Relaxed point defects in Sc3RhO (Cmcm)

Each is one defect in a periodic cell, named by the atoms that it adds and removes. Nearby atoms may have rearranged, and its site needn't be the most stable one. Unless it was free, the lattice is the bulk crystal's, which may come from another functional.

One interstitial Cl atom (ClO16Rh16Sc48), relaxed in PBEsol with the lattice free:
81
Lattice="-6.5885 -0.0431 -8.4477 -0.0003 0.0833 16.8956 -13.1746 11.429 -8.3922" pbc="T T T"
Sc -11.54 5.063 -10.56
Rh -14.794 8.655 -10.611
Sc -16.499 10.758 -10.532
Sc -13.171 7.21 -8.939
O -11.543 5.691 -8.453
O -16.493 11.416 -8.441
Sc -9.927 4.173 -7.948
Sc -14.807 9.917 -7.922
Sc -6.633 0.543 -6.383
Rh -8.327 2.718 -6.301
Sc -11.535 6.318 -6.348
Rh -13.127 8.525 -6.317
Rh -9.912 8.486 -6.327
Rh -16.422 8.611 -6.273
Sc -9.88 4.201 -4.757
Sc -14.824 9.923 -4.676
Sc -11.528 9.946 -4.705
Sc -6.648 4.198 -4.645
O -3.334 -0.008 -4.264
O -11.544 5.702 -4.278
O -8.255 5.715 -4.216
O -13.179 11.424 -4.187
Sc -8.253 1.457 -3.782
Sc -13.197 7.221 -3.756
Sc -9.894 7.224 -3.77
Sc -4.99 1.455 -3.744
Sc -11.531 4.94 -2.289
Rh -9.833 2.899 -2.172
Rh -11.551 8.655 -2.174
Rh -6.593 2.948 -2.132
Sc -8.285 5.096 -2.075
Rh -14.9 8.687 -2.121
Sc -13.183 10.781 -2.079
Sc -16.499 10.866 -2.089
Sc -8.207 1.465 -0.561
Sc -1.701 1.467 -0.555
Sc -9.77 7.392 -0.599
Sc -4.953 1.457 -0.52
Sc -13.353 7.365 -0.542
Cl -11.557 5.711 -0.011
O -8.195 5.75 0.001
O -13.177 11.44 0.014
Sc -6.562 4.219 0.472
Sc -11.542 9.899 0.544
Sc -14.882 9.996 0.541
Sc -9.762 3.974 0.656
Sc -6.56 0.535 2.077
Sc -3.317 0.579 2.077
Rh -8.01 2.655 2.093
Rh -4.915 2.779 2.1
Sc -8.261 6.429 2.102
O -9.922 5.318 2.156
Rh -13.293 8.597 2.161
Sc -11.541 6.55 2.292
Sc -9.919 4.098 3.722
Sc -6.607 4.237 3.688
Sc -11.545 9.937 3.781
Sc -14.867 9.998 3.753
O -3.308 0.02 4.206
O -8.201 5.766 4.234
O -11.598 5.763 4.28
O -13.187 11.474 4.251
Sc -8.24 1.503 4.68
Sc -4.951 1.536 4.652
Sc -13.225 7.264 4.758
Sc -9.878 7.28 4.786
Rh -6.668 2.947 6.249
Rh -9.921 2.979 6.305
Sc -8.249 5.128 6.32
Rh -11.537 8.71 6.356
Sc -13.181 10.885 6.351
Sc -4.989 1.577 7.869
Sc -9.924 7.282 7.966
O -3.319 0.073 8.418
O -8.27 5.767 8.439
Sc -6.792 4.123 9.002
Sc -11.528 10.047 8.956
Sc -3.323 0.788 10.518
Rh -5.184 2.717 10.647
Sc -8.243 6.402 10.554
O -0.02 0.082 16.845
